Relaxed structures: I4/mmm Mn2Au(001) on Fm-3m SrO(100)

5 cells of Mn2Au(001) on 4 of SrO(100), with [120] along [011]; the film is strained by −1.5% and −1.5% in the plane and +1.7% along its normal. The learned potential PET-MAD placed the film on the substrate, for up to three pairs of terminations. DFT then relaxed up to 6 Å on each side of the interface, with the rest of the substrate held and the rest of the film rigid, and the same atoms of each slab alone.

The interface (15 Au, 30 Mn, 28 O and 28 Sr atoms), relaxed in r2SCAN+rVV10:
101
Lattice="7.2816 0 0 0 7.2816 0 0 0 43.2" pbc="T T F"
Sr 0 0 6.808
Sr 3.64 0 6.808
Sr 0 3.641 6.808
Sr 3.64 3.641 6.808
O 1.819 1.816 6.879
O 5.46 1.816 6.879
O 1.819 5.457 6.879
O 5.46 5.457 6.879
O 3.639 0.001 9.36
O 7.28 0.001 9.36
Sr 1.821 1.822 9.358
Sr 5.462 1.822 9.358
O 3.639 3.642 9.36
O 7.28 3.642 9.36
Sr 1.821 5.463 9.358
Sr 5.462 5.463 9.358
Sr 0 0 11.94
Sr 3.641 0 11.94
O 1.82 1.82 11.94
O 5.461 1.82 11.94
Sr 0 3.641 11.94
Sr 3.641 3.641 11.94
O 1.82 5.461 11.94
O 5.461 5.461 11.94
O 0 0 14.514
O 3.641 0 14.514
Sr 1.82 1.82 14.514
Sr 5.461 1.82 14.514
O 0 3.641 14.514
O 3.641 3.641 14.514
Sr 1.82 5.461 14.514
Sr 5.461 5.461 14.514
Sr 0 0 17.089
Sr 3.641 0 17.089
O 1.82 1.82 17.089
O 5.461 1.82 17.089
Sr 0 3.641 17.089
Sr 3.641 3.641 17.089
O 1.82 5.461 17.089
O 5.461 5.461 17.089
Sr 1.828 5.46 19.617
Sr 5.449 5.46 19.62
O 3.654 0.042 19.666
O 0 0.052 19.68
Sr 1.83 1.809 19.679
Sr 5.451 1.828 19.678
O 3.628 3.596 19.669
O 7.28 3.588 19.68
O 1.811 5.447 21.973
O 5.476 5.474 21.978
Sr 7.217 3.74 22.237
Sr 0.073 7.192 22.242
Sr 3.553 3.719 22.294
Sr 3.732 7.191 22.29
O 1.887 1.687 22.541
O 5.396 1.941 22.542
Mn 1.966 1.406 24.568
Mn 5.293 2.185 24.555
Mn 3.565 5.424 25.135
Mn 0.786 4.101 25.197
Mn 6.377 6.709 25.168
Mn 4.222 0.362 26.232
Mn 7.241 1.764 26.286
Mn 2.965 3.211 26.256
Mn 5.749 4.515 26.283
Mn 1.404 6.311 26.28
Au 2.134 1.111 27.795
Au 5.059 2.433 27.799
Au 0.716 3.984 27.835
Au 3.584 5.428 27.811
Au 6.448 6.843 27.819
Mn 4.289 0.31 29.249
Mn 7.234 1.769 29.229
Mn 2.893 3.243 29.242
Mn 5.768 4.657 29.232
Mn 1.399 6.18 29.233
Mn 2.132 1.047 30.614
Mn 5.045 2.503 30.614
Mn 0.676 3.96 30.614
Mn 3.588 5.416 30.614
Mn 6.501 6.872 30.614
Au 4.317 0.319 32.064
Au 7.229 1.775 32.064
Au 2.86 3.232 32.064
Au 5.773 4.688 32.064
Au 1.404 6.144 32.064
Mn 2.132 1.047 33.514
Mn 5.045 2.503 33.514
Mn 0.676 3.96 33.514
Mn 3.588 5.416 33.514
Mn 6.501 6.872 33.514
Mn 4.317 0.319 34.911
Mn 7.229 1.775 34.911
Mn 2.86 3.232 34.911
Mn 5.773 4.688 34.911
Mn 1.404 6.144 34.911
Au 2.132 1.047 36.361
Au 5.045 2.503 36.361
Au 0.676 3.96 36.361
Au 3.588 5.416 36.361
Au 6.501 6.872 36.361

The strained slab of I4/mmm Mn2Au(001) alone (15 Au and 30 Mn atoms), relaxed in r2SCAN+rVV10:
45
Lattice="7.2816 0 0 0 7.2816 0 0 0 25.6" pbc="T T F"
Mn 2.056 1.011 7.11
Mn 4.969 2.467 7.11
Mn 0.6 3.924 7.11
Mn 3.513 5.38 7.11
Mn 6.425 6.836 7.11
Mn 4.241 0.283 8.464
Mn 7.153 1.739 8.464
Mn 2.784 3.196 8.464
Mn 5.697 4.652 8.464
Mn 1.328 6.108 8.464
Au 2.056 1.011 9.947
Au 4.969 2.467 9.947
Au 0.6 3.924 9.947
Au 3.513 5.38 9.947
Au 6.425 6.836 9.947
Mn 4.241 0.283 11.389
Mn 7.153 1.739 11.389
Mn 2.784 3.196 11.389
Mn 5.697 4.652 11.389
Mn 1.328 6.108 11.389
Mn 2.056 1.011 12.774
Mn 4.969 2.467 12.774
Mn 0.6 3.924 12.774
Mn 3.513 5.38 12.774
Mn 6.425 6.836 12.774
Au 4.241 0.283 14.223
Au 7.153 1.739 14.223
Au 2.784 3.196 14.223
Au 5.697 4.652 14.223
Au 1.328 6.108 14.223
Mn 2.056 1.011 15.673
Mn 4.969 2.467 15.673
Mn 0.6 3.924 15.673
Mn 3.513 5.38 15.673
Mn 6.425 6.836 15.673
Mn 4.241 0.283 17.07
Mn 7.153 1.739 17.07
Mn 2.784 3.196 17.07
Mn 5.697 4.652 17.07
Mn 1.328 6.108 17.07
Au 2.056 1.011 18.52
Au 4.969 2.467 18.52
Au 0.6 3.924 18.52
Au 3.513 5.38 18.52
Au 6.425 6.836 18.52

The interface (15 Au, 30 Mn, 28 O and 28 Sr atoms), relaxed in r2SCAN+rVV10:
101
Lattice="7.2816 0 0 0 7.2816 0 0 0 43.2" pbc="T T F"
Sr 0 0 6.696
Sr 3.64 0 6.696
Sr 0 3.641 6.696
Sr 3.64 3.641 6.696
O 1.819 1.816 6.766
O 5.46 1.816 6.766
O 1.819 5.457 6.766
O 5.46 5.457 6.766
O 3.639 0.001 9.247
O 7.28 0.001 9.247
Sr 1.821 1.822 9.246
Sr 5.462 1.822 9.246
O 3.639 3.642 9.247
O 7.28 3.642 9.247
Sr 1.821 5.463 9.246
Sr 5.462 5.463 9.246
Sr 0 0 11.827
Sr 3.641 0 11.827
O 1.82 1.82 11.827
O 5.461 1.82 11.827
Sr 0 3.641 11.827
Sr 3.641 3.641 11.827
O 1.82 5.461 11.827
O 5.461 5.461 11.827
O 0 0 14.402
O 3.641 0 14.402
Sr 1.82 1.82 14.402
Sr 5.461 1.82 14.402
O 0 3.641 14.402
O 3.641 3.641 14.402
Sr 1.82 5.461 14.402
Sr 5.461 5.461 14.402
Sr 0 0 16.976
Sr 3.641 0 16.976
O 1.82 1.82 16.976
O 5.461 1.82 16.976
Sr 0 3.641 16.976
Sr 3.641 3.641 16.976
O 1.82 5.461 16.976
O 5.461 5.461 16.976
Sr 1.825 5.461 19.547
O 3.668 0.017 19.588
O 7.261 0.021 19.593
Sr 1.826 1.829 19.562
Sr 5.464 1.833 19.578
O 3.661 3.627 19.584
O 7.262 3.637 19.589
Sr 5.458 5.462 19.577
O 1.848 1.812 22.01
O 1.817 5.464 21.968
Sr 0.054 0.036 22.15
O 5.423 5.465 22.085
Sr 3.593 3.631 22.192
Sr 0.02 3.721 22.178
Sr 3.627 7.23 22.162
O 5.513 1.879 22.344
Au 5.724 2.185 24.715
Au 4.55 5.293 24.948
Au 2.831 1.002 25.066
Au 1.606 3.856 25.067
Au 0.095 6.573 25.157
Mn 5.118 0.186 26.379
Mn 0.64 1.656 26.352
Mn 3.785 3.113 26.392
Mn 6.591 4.353 26.368
Mn 2.358 6.009 26.402
Mn 2.948 0.918 27.825
Mn 5.856 2.313 27.812
Mn 1.531 3.803 27.828
Mn 4.465 5.261 27.814
Mn 0.058 6.691 27.845
Au 5.146 0.158 29.25
Au 0.772 1.62 29.241
Au 6.615 4.505 29.245
Au 2.26 5.988 29.247
Au 3.707 3.082 29.253
Mn 2.972 0.886 30.694
Mn 5.885 2.342 30.694
Mn 1.516 3.799 30.694
Mn 4.428 5.255 30.694
Mn 0.059 6.711 30.694
Mn 5.156 0.158 32.091
Mn 0.787 1.614 32.091
Mn 3.7 3.071 32.091
Mn 6.613 4.527 32.091
Mn 2.244 5.983 32.091
Au 2.972 0.886 33.541
Au 5.885 2.342 33.541
Au 1.516 3.799 33.541
Au 4.428 5.255 33.541
Au 0.059 6.711 33.541
Mn 5.156 0.158 34.99
Mn 0.787 1.614 34.99
Mn 3.7 3.071 34.99
Mn 6.613 4.527 34.99
Mn 2.244 5.983 34.99
Mn 2.972 0.886 36.388
Mn 5.885 2.342 36.388
Mn 1.516 3.799 36.388
Mn 4.428 5.255 36.388
Mn 0.059 6.711 36.388

The strained slab of I4/mmm Mn2Au(001) alone (15 Au and 30 Mn atoms), relaxed in r2SCAN+rVV10:
45
Lattice="7.2816 0 0 0 7.2816 0 0 0 25.6" pbc="T T F"
Au 2.974 0.891 7.143
Au 5.886 2.347 7.143
Au 1.517 3.804 7.143
Au 4.43 5.26 7.143
Au 0.061 6.716 7.143
Mn 5.158 0.163 8.51
Mn 0.789 1.619 8.51
Mn 3.702 3.075 8.51
Mn 6.614 4.532 8.51
Mn 2.245 5.988 8.51
Mn 2.974 0.891 9.944
Mn 5.886 2.347 9.944
Mn 1.517 3.804 9.944
Mn 4.43 5.26 9.944
Mn 0.061 6.716 9.944
Au 5.158 0.163 11.372
Au 0.789 1.619 11.372
Au 3.702 3.075 11.372
Au 6.614 4.532 11.372
Au 2.245 5.988 11.372
Mn 2.974 0.891 12.826
Mn 5.886 2.347 12.826
Mn 1.517 3.804 12.826
Mn 4.43 5.26 12.826
Mn 0.061 6.716 12.826
Mn 5.158 0.163 14.223
Mn 0.789 1.619 14.223
Mn 3.702 3.075 14.223
Mn 6.614 4.532 14.223
Mn 2.246 5.988 14.223
Au 2.974 0.891 15.673
Au 5.886 2.347 15.673
Au 1.517 3.804 15.673
Au 4.43 5.26 15.673
Au 0.061 6.716 15.673
Mn 5.158 0.163 17.123
Mn 0.789 1.619 17.123
Mn 3.702 3.075 17.123
Mn 6.614 4.532 17.123
Mn 2.246 5.988 17.123
Mn 2.974 0.891 18.52
Mn 5.886 2.347 18.52
Mn 1.517 3.804 18.52
Mn 4.43 5.26 18.52
Mn 0.061 6.716 18.52
